Relaxed structures: amorphous Hf44Sc32Zr24 oxynitride with 11% N

A learned potential made each cell by melting and quenching, and DFT then relaxed it at 0 K.

A cell of the glass, with its volume free (Hf16N7O56Sc11Zr9), relaxed in r2SCAN+rVV10:
99
Lattice="10.5475 0 0 0 10.5475 0 0 0 10.5475" pbc="T T T"
Zr 2.822 3.109 0.283
N 1.217 7.945 0.394
O 3.118 0.994 0.475
O 4.372 7.113 0.486
O 4.95 9.657 0.515
Hf 1.859 9.877 0.566
Hf 7.086 10.02 0.731
O 8.102 1.438 0.771
Hf 9.477 5.106 0.845
O 0.918 5.258 0.863
O 3.562 4.825 1.007
Sc 5.485 5.291 0.991
O 7.511 6.093 0.966
O 0.335 0.502 1.383
O 6.39 3.541 1.354
N 8.783 8.911 1.393
O 2.679 2.614 2.251
Sc 0.971 6.99 2.291
Zr 4.528 8.273 2.288
O 2.996 9.745 2.341
O 6.004 0.881 2.447
Sc 3.972 1.004 2.427
O 8.993 3.846 2.462
Zr 7.493 2.364 2.598
O 9.628 6.311 2.62
O 6.48 8.929 2.569
Zr 7.757 7.286 2.719
O 5.664 6.44 2.793
Zr 9.769 9.959 2.764
O 2.926 7.046 2.882
O 0.733 8.758 3.308
O 8.529 0.851 3.701
Hf 1.99 3.131 4.032
N 1.125 5.105 4.128
O 0.044 2.655 4.185
O 6.662 3.239 4.21
O 3.856 4.226 4.195
Zr 9.638 4.736 4.24
O 8.649 8.733 4.214
O 3.087 1.077 4.255
Sc 5.787 5.042 4.343
O 4.392 8.949 4.301
O 7.713 5.97 4.415
Sc 2.274 9.513 4.452
Sc 6.972 10.143 4.547
Hf 2.92 5.973 4.582
O 5.717 0.964 5.65
O 4.695 6.454 5.602
O 2.272 7.642 5.649
N 0.545 10.3 5.714
Zr 9.925 1.447 5.751
O 9.911 6.708 5.808
O 6.554 8.588 5.817
O 8.809 3.556 5.889
O 2.079 2.576 5.999
Hf 9.626 8.854 6.089
Hf 3.769 1.372 6.167
Hf 4.624 8.391 6.211
N 8.38 0.106 6.316
Zr 6.63 2.774 6.286
O 6.248 4.818 6.38
Sc 7.416 6.647 6.39
O 3.219 9.939 6.38
O 2.658 5.114 6.656
Hf 1.029 6.55 6.942
O 4.67 3.046 7.023
O 10.455 2.189 7.623
Hf 4.543 5.195 7.661
O 8.345 8.268 7.707
Sc 1.639 10.01 7.74
O 8.219 5.585 7.836
N 0.479 8.285 7.826
Hf 1.747 3.315 7.866
O 0.395 4.845 7.922
O 5.763 7.017 7.889
Hf 9.104 3.828 7.959
O 5.244 9.717 7.965
Hf 7.367 10.04 8.015
O 2.917 1.338 8.106
N 7.513 2.483 8.071
O 3.353 6.883 8.515
O 3.014 4.372 9.074
O 3.059 9.471 9.344
Sc 7.404 6.515 9.397
Hf 4.735 8.189 9.383
Hf 4.35 0.613 9.459
O 5.943 4.904 9.484
O 8.733 10.239 9.513
O 0.669 10.414 9.504
O 6.389 0.683 9.622
Zr 10.008 8.479 9.683
O 1.085 2.7 9.858
O 6.794 8.446 9.87
O 4.714 2.541 10.016
Hf 6.77 2.751 9.968
O 9.404 6.598 9.957
O 8.842 3.683 10.051
Sc 10.028 1.354 10.22
Sc 2.524 6.157 10.368

A cell of the glass, with its volume free (Hf16N7O57Sc13Zr8), relaxed in r2SCAN+rVV10:
101
Lattice="10.6493 0 0 0 10.6493 0 0 0 10.6493" pbc="T T T"
O 0.005 9.991 0.034
Sc 6.3 4.377 0.062
Sc 3.643 2.2 0.242
O 6.63 6.424 0.196
O 8.184 0.247 0.381
O 5.501 1.12 0.405
O 1.55 3.505 0.515
O 9.359 4.818 0.64
Zr 0.925 8.104 0.685
O 7.404 2.8 0.777
O 4.438 4.144 0.923
Hf 5.228 7.603 1.144
O 4.269 9.303 1.193
Sc 2.509 5.158 1.265
Hf 8.419 6.736 1.292
O 9.937 2.219 1.383
Zr 6.898 0.989 1.94
O 2.766 1.444 1.879
Sc 10.231 10.524 1.947
O 6.925 4.923 2.038
O 9.752 8.345 2.04
O 1.584 9.57 2.073
Hf 8.633 3.804 2.305
O 6.911 7.936 2.331
Sc 1.076 2.524 2.407
O 4.136 6.424 2.377
O 1.496 6.888 2.407
Hf 3.398 10.38 2.716
O 2.141 4.085 3.011
O 9.177 5.824 2.995
O 8.445 10.584 3.02
N 5.618 0.013 3.224
Hf 5.264 4.835 3.223
O 7.495 2.343 3.433
N 0.311 0.915 3.669
O 4.835 3.001 3.802
O 9.939 3.342 3.767
Zr 10.235 7.425 3.801
Hf 7.141 9.249 3.936
Zr 2.556 6.849 4.205
O 3.377 8.81 4.238
O 2.985 0.958 4.504
O 6.454 5.624 4.547
Zr 9.125 1.425 4.561
Sc 2.946 3.153 4.664
O 3.725 5.26 4.681
Sc 5.754 1.492 4.822
O 0.788 6.092 4.84
N 8.675 8.108 4.913
O 0.766 8.705 5.021
Zr 1.3 0.077 5.305
O 7.403 0.225 5.407
Sc 10.292 4.458 5.413
O 6.055 8.52 5.536
O 1.322 3.629 5.907
Hf 7.386 6.715 5.904
O 9.926 0.09 5.959
Hf 4.054 9.074 6.182
O 4.949 0.312 6.314
O 9.156 2.712 6.272
O 6.365 2.731 6.435
O 3.705 3.253 6.529
O 3.313 7.168 6.485
N 8.877 5.456 6.632
Sc 9.98 8.676 6.627
Sc 4.252 5.284 6.653
O 1.339 1.278 7.064
O 2.434 9.663 7.184
Hf 6.765 9.973 7.165
N 6.086 5.794 7.324
Hf 7.593 3.964 7.477
Sc 9.861 1.33 7.645
Sc 4.855 2.086 7.696
O 0.524 7.241 7.734
Hf 1.899 3.339 7.836
N 8.031 8.193 7.777
O 5.185 8.788 7.931
O 2.827 5.182 8.106
O 8.173 0.3 8.316
O 10.358 9.842 8.251
O 5.795 0.512 8.625
Zr 9.683 6.111 8.619
Hf 2.402 7.098 8.553
O 0.251 4.439 8.663
O 8.75 2.726 8.929
Zr 6.417 7.155 8.876
Hf 1.55 10.564 8.883
O 3.394 2.691 8.97
O 6.132 3.183 9.012
O 7.845 5.296 9.12
O 0.587 1.786 9.24
Hf 7.208 1.532 9.707
O 2.053 8.742 9.704
Hf 8.862 9.368 9.694
O 3.189 0.405 9.893
O 4.437 7.323 9.869
Sc 4.76 9.838 9.857
O 6.699 8.917 10.189
Hf 10.349 3.269 10.303
N 9.515 7.464 10.298
O 1.727 6.362 10.415

A cell of the glass, with its volume free (Hf16N7O56Sc11Zr9), relaxed in r2SCAN+rVV10:
99
Lattice="10.7702 0 0 0 10.7702 0 0 0 10.7702" pbc="T T T"
Hf 9.787 2.855 0.213
O 2.87 1.61 0.322
O 10.114 8.779 0.325
O 7.887 10.027 0.457
O 6.216 7.653 0.688
Sc 1.948 5.204 0.989
O 10.263 0.692 1.052
Zr 7.039 1.069 1.093
O 3.575 6.591 1.138
O 0.982 7.086 1.099
O 2.342 9.973 1.074
O 5.316 10.534 1.137
O 9.14 5.752 1.258
Zr 4.21 2.77 1.415
O 0.702 3.004 1.447
O 8.284 2.773 1.561
Zr 1.492 0.887 1.727
O 5.89 5.069 1.668
Sc 7.516 6.491 2.009
Sc 9.257 9.661 2.044
O 3.188 4.223 2.375
Sc 6.195 9.115 2.38
O 5.858 2.224 2.57
O 0.884 5.283 2.731
O 8.056 8.242 2.698
Hf 4.373 5.803 2.84
O 7.445 0.041 2.856
O 3.175 1.606 2.876
Sc 7.437 3.631 3.143
Zr 0.818 7.176 3.309
O 0.044 9.122 3.303
Hf 0.581 3.459 3.472
O 5.61 7.343 3.472
O 0.737 1.367 3.672
O 9.509 3.75 3.93
O 7.705 5.592 3.932
O 2.795 6.961 3.966
O 5.097 9.829 3.958
Sc 6.064 0.857 4.231
O 2.369 10.117 4.559
N 4.844 4.917 4.692
Zr 2.689 1.573 4.871
N 7.1 2.647 4.889
O 2.038 3.628 4.93
O 10.747 6.348 4.974
Hf 3.744 8.786 4.979
Hf 0.253 10.316 5.061
Hf 6.316 6.479 5.217
N 9.216 0.312 5.439
Sc 9.139 5.072 5.406
N 4.523 1.674 5.696
Hf 3.001 5.563 5.791
Hf 5.525 3.477 6.075
O 4.622 7.086 6.124
O 6.778 0.011 6.164
Hf 8.211 1.826 6.295
N 10.416 8.877 6.338
O 1.333 0.831 6.376
O 7.039 5.001 6.537
O 7.537 7.532 6.486
O 2.352 7.557 6.482
O 9.602 3.291 6.562
Zr 8.459 9.425 6.569
O 4.227 9.627 6.72
Hf 0.447 7.197 7.091
O 4.006 4.426 7.191
O 1.449 5.291 7.248
Hf 5.229 0.523 7.423
O 9.581 5.831 7.388
N 6.53 2.286 7.655
Sc 4.09 8.007 7.992
O 1.673 3.027 8.143
Zr 10.534 4.013 8.18
Hf 1.524 1.064 8.318
Hf 7.605 6.037 8.28
O 8.426 9.861 8.5
O 3.509 0.915 8.597
Zr 2.797 4.524 8.817
O 5.912 7.362 8.805
O 3.509 6.392 9.108
O 0.584 7.454 9.058
O 5.649 10.238 9.146
O 10.567 1.964 9.262
Hf 7.016 3.052 9.429
O 6.249 4.933 9.439
O 0.82 10.313 9.389
N 8.859 4.202 9.47
O 8.43 7.278 9.588
O 3.295 8.95 9.607
Sc 7.028 8.857 9.81
O 0.775 4.887 10.046
Sc 9.643 10.616 9.966
O 8.24 1.567 10.169
Zr 3.956 10.648 10.433
Hf 5.025 6.211 10.5
Sc 1.471 8.697 10.506
O 3.698 4.267 10.607
Hf 10.102 6.681 10.565
O 5.66 2.214 10.704

A cell of the glass, with its volume free (Hf16N7O56Sc11Zr9), relaxed in r2SCAN+rVV10:
99
Lattice="10.6982 0 0 0 10.6982 0 0 0 10.6982" pbc="T T T"
Sc 5.844 2.983 0.217
O 5.268 9.777 0.157
O 1.933 1.632 0.353
O 6.049 7.361 0.432
O 8.806 7.918 0.494
Sc 7.27 9.131 0.567
O 7.329 4.655 0.671
O 9.964 2.398 0.778
N 2.669 9.332 0.766
Zr 3.582 0.46 0.98
O 10.01 5.177 0.952
O 0.81 7.341 1.238
O 3.671 6.719 1.311
O 8.383 0.071 1.359
O 1.743 4.317 1.455
O 4.473 3.351 1.785
O 7.035 2.467 1.914
Hf 9.506 6.794 1.924
Hf 0.903 2.502 2.049
Hf 5.585 7.335 2.354
Zr 3.392 5.015 2.514
Hf 2.304 8.122 2.494
O 6.8 9.056 2.547
O 7.564 6.53 2.639
O 5.073 0.607 2.667
O 2.521 1.374 2.756
Hf 7.016 4.343 2.803
Zr 7.239 0.717 2.882
O 4.172 8.535 3.234
N 5.339 5.582 3.314
O 10.681 1.379 3.427
Hf 4.258 2.305 3.64
O 2.158 6.329 3.555
O 1.234 9.254 3.707
O 0.628 3.726 3.816
O 8.577 4.328 4.032
N 9.662 7.148 4.033
Sc 7.871 8.439 4.132
O 5.965 3.186 4.292
O 8.323 1.495 4.377
Sc 1.459 0.474 4.499
N 3.376 4.023 4.471
Sc 4.714 10.009 4.504
O 6.667 10.313 4.691
Hf 9.867 2.756 4.867
O 9.19 9.697 4.93
Sc 1.624 5.027 5.068
N 3.611 0.998 5.175
Hf 5.143 4.997 5.295
Hf 10.685 8.368 5.341
O 6.952 7.33 5.5
Hf 8.687 5.872 5.55
O 0.345 1.52 6.005
O 4.293 8.905 6.049
Hf 8.024 0.26 6.141
O 10.26 4.655 6.122
O 1.494 7.084 6.21
O 1.392 9.78 6.179
O 7.016 4.838 6.309
O 4.366 6.43 6.508
Hf 3.783 2.091 6.839
O 8.185 2.168 6.834
N 9.635 7.247 6.831
O 4.784 3.825 6.989
O 2.108 4.665 7.125
Hf 5.856 7.897 7.188
Zr 2.727 8.445 7.234
O 6.673 9.829 7.232
O 9.449 10.148 7.397
O 5.52 1.536 7.667
Zr 0.4 5.978 7.699
Zr 0.535 0.344 7.769
Hf 6.875 3.374 7.763
O 2.337 1.617 8.055
Zr 3.743 5.261 8.349
O 4.476 9.119 8.499
O 7.36 7.549 8.563
Sc 9.109 8.438 8.612
O 1.824 9.649 8.601
O 8.165 4.745 8.719
O 5.088 6.719 8.861
O 10.428 1.823 8.978
Hf 5.721 10.658 8.983
N 2.392 6.925 9.065
O 5.597 4.243 9.323
O 0.238 4.485 9.346
O 10.558 7.138 9.353
Sc 1.54 2.767 9.475
O 7.614 10.268 9.594
O 7.655 2.34 9.752
Sc 6.752 5.99 9.754
O 10.279 9.982 9.823
O 2.804 4.324 9.852
O 4.768 1.418 10.24
Sc 1.065 8.724 10.216
Hf 9.101 0.843 10.3
Zr 9.075 3.934 10.326
Sc 4.185 8.06 10.295
Zr 1.319 5.689 10.641

A cell of the glass, with its volume free (Hf16N7O56Sc11Zr9), relaxed in r2SCAN+rVV10:
99
Lattice="10.6999 0 0 0 10.6999 0 0 0 10.6999" pbc="T T T"
O 8.48 5.805 0.234
Hf 1.069 8.188 0.179
O 7.239 3.306 0.287
Hf 5.497 2.186 0.497
Sc 7.635 10.276 0.761
O 3.806 0.932 0.92
O 2.764 9.196 0.896
Sc 9.355 2.091 0.994
O 0.625 1.476 1.204
O 5.57 9.056 1.199
O 10.135 3.989 1.275
O 0.571 6.528 1.259
O 2.88 4.742 1.419
O 8.106 8.339 1.536
O 0.001 9.168 1.571
Hf 1.392 3.285 1.738
O 6.32 0.799 1.773
Hf 4.939 5.338 1.843
Zr 8.157 4.719 1.9
O 3.862 7.036 2.038
O 5.227 3.351 2.147
O 8.883 0.43 2.166
Zr 3.773 10.219 2.455
O 8.269 2.885 2.673
Sc 0.097 0.158 2.836
N 6.66 5.978 2.83
Hf 9.898 7.798 2.845
Zr 6.406 8.132 2.882
O 2.65 2.443 3.114
Hf 2.317 6.083 3.134
O 1.032 4.544 3.288
O 9.395 5.721 3.288
Zr 7.421 1.241 3.491
O 2.025 10.368 3.529
O 1.139 7.585 3.617
O 4.591 8.829 3.732
O 0.159 1.909 4.006
Hf 4.403 2.903 3.955
O 3.946 4.977 3.989
O 4.343 0.787 4.136
O 6.734 9.979 4.086
O 8.052 7.849 4.184
O 10.122 9.309 4.182
O 6.302 2.574 4.609
Sc 7.928 5.965 4.758
Sc 1.873 1.558 4.919
O 8.61 0.686 5.017
Hf 0.035 4.814 5.003
Sc 1.416 9.071 5.118
O 8.883 3.952 5.395
O 1.83 5.834 5.355
Sc 8.356 9.467 5.432
Hf 5.022 10.031 5.439
O 9.761 6.451 5.762
Sc 9.789 1.957 5.947
O 3.732 2.961 5.911
N 0.9 0.157 6.018
Sc 3.38 5.005 6.149
O 6.507 5.522 6.076
O 3.374 9.024 6.075
O 0.775 3.296 6.232
Sc 7.02 3.484 6.211
O 6.498 9.237 6.65
O 4.981 0.643 7.045
O 8.011 2.06 7.13
O 1.097 8.235 7.221
O 9.372 9.127 7.215
O 4.213 6.475 7.333
Hf 10.031 7.1 7.623
Hf 0.187 10.343 7.784
Hf 3.021 8.027 7.86
O 10.334 1.542 7.97
Zr 4.285 2.395 8.011
O 2.851 4.208 8.03
N 6.114 3.796 8.115
Zr 6.124 5.892 8.074
O 8.099 6.565 8.235
Hf 0.907 3.135 8.346
O 0.232 5.379 8.261
Hf 5.967 9.918 8.486
N 2.378 1.574 8.578
Zr 7.87 2.547 9.054
N 3.986 9.453 9.069
O 5.929 7.773 9.219
O 5.917 1.156 9.417
O 9.622 3.523 9.41
O 7.613 9.521 9.615
O 1.072 9.806 9.556
O 10.117 7.502 9.72
N 2.569 7.038 9.751
Zr 2.746 0.189 10.004
O 4.158 3.133 10.039
Hf 3.183 4.971 9.96
Sc 7.956 7.599 10.055
O 8.515 1.054 10.28
O 1.374 3.932 10.295
Zr 10.367 5.324 10.312
N 5.03 5.795 10.556
Hf 4.361 7.847 10.687

A cell of the glass, with its volume free (Hf16N7O57Sc13Zr8), relaxed in r2SCAN+rVV10:
101
Lattice="10.8511 0 0 0 10.8511 0 0 0 10.8511" pbc="T T T"
O 8.429 6.219 0.194
O 0.612 3.041 0.27
O 2.266 9.107 0.366
Zr 6.993 7.851 0.454
N 7.567 10.001 0.512
O 3.248 3.534 0.583
Hf 4.822 4.832 1.13
Zr 5.577 10.709 1.141
Sc 2.049 1.994 1.21
O 0.746 0.323 1.28
Zr 9.708 2.977 1.251
N 5.2 8.662 1.299
Hf 10.006 6.735 1.354
O 3.54 6.411 1.457
O 8.873 1.216 1.722
O 10.584 4.845 1.806
Hf 9.214 10.033 1.806
N 3.563 0.474 1.868
O 8.378 8.088 2.008
Hf 1.961 9.809 2.291
O 0.205 8.428 2.475
O 4.877 3.592 2.711
O 5.987 5.97 2.65
O 6.149 0.983 2.813
O 8.319 3.604 2.83
Sc 4.563 7.562 2.927
O 2.367 2.582 3.186
Hf 4.266 1.719 3.292
O 9.453 6.362 3.308
O 10.513 2.437 3.551
O 3.198 8.924 3.647
Zr 7.918 1.855 3.665
O 8.454 10.541 3.672
Sc 10.124 4.514 3.779
Sc 7.632 6.809 3.937
O 1.324 10.782 3.938
O 6.236 8.314 4.32
Hf 5.243 4.748 4.377
Sc 10.807 7.518 4.475
Hf 1.214 1.804 4.599
O 4.128 6.46 4.673
O 0.598 5.617 4.836
O 6.225 2.945 4.949
O 3.654 1.023 5.074
Zr 7.596 9.732 5.302
O 8.865 7.928 5.37
Zr 2.695 9.819 5.441
N 6.661 5.731 5.511
O 8.466 2.234 5.608
O 9.192 4.892 5.572
O 3.981 3.9 5.722
N 1.076 8.649 5.785
O 6.284 0.238 6.048
Hf 5.253 7.374 6.056
O 0.844 3.028 6.191
O 9.248 10.579 6.288
Hf 7.615 4.003 6.446
O 1.432 0.5 6.504
Zr 4.937 2.024 6.524
O 4.243 9.092 6.575
Hf 0.03 4.817 6.699
O 6.788 8.533 6.928
O 1.655 6.091 7.118
Hf 0.114 9.839 7.057
Sc 8.922 1.39 7.386
Zr 3.085 4.749 7.389
Sc 8.402 7.323 7.441
O 3.159 2.61 7.634
O 4.689 6.126 7.56
O 9.289 3.47 7.795
N 6.172 3.191 7.92
Sc 1.284 2.039 8.018
O 10.048 6.159 7.972
Hf 5.725 10.049 8.015
O 4.577 0.77 8.083
O 7.607 5.544 8.216
O 9.739 8.647 8.188
N 7.529 0.449 8.619
O 1.174 4.061 8.58
O 1.397 9.19 8.63
O 10.559 0.559 8.68
Sc 0.883 7.197 8.681
Hf 5.782 5.077 8.971
O 3.828 4.381 9.248
O 7.495 8.224 9.327
Sc 3.989 2.265 9.547
Sc 9.251 5.018 9.495
O 4.786 9.114 9.477
Hf 8.625 9.843 9.534
Sc 7.02 2.239 9.734
O 2.533 6.595 9.674
O 2.227 1.244 9.859
Hf 1.057 10.426 10.162
O 8.663 3.272 10.445
Sc 1.768 4.729 10.427
O 0.12 6.118 10.415
O 5.481 6.439 10.521
O 5.465 1.268 10.555
O 6.014 3.891 10.638
Hf 3.795 7.831 10.645
O 10.182 9.473 10.838
